Relaxed structures: AgIn with Zn on 5 of 10 In sites

The cell and atoms relaxed within their starting symmetry. The learned potential PET-MAD chose the sites of any additives.

The crystal (Ag2InZn), relaxed in r2SCAN:
{"group": "P4/mmm", "cell": {"a": 3.239, "c": 6.802}, "sites": [["Ag", "2h", 0.5, 0.5, 0.2839], ["In", "1a", 0, 0, 0], ["Zn", "1b", 0, 0, 0.5]]}
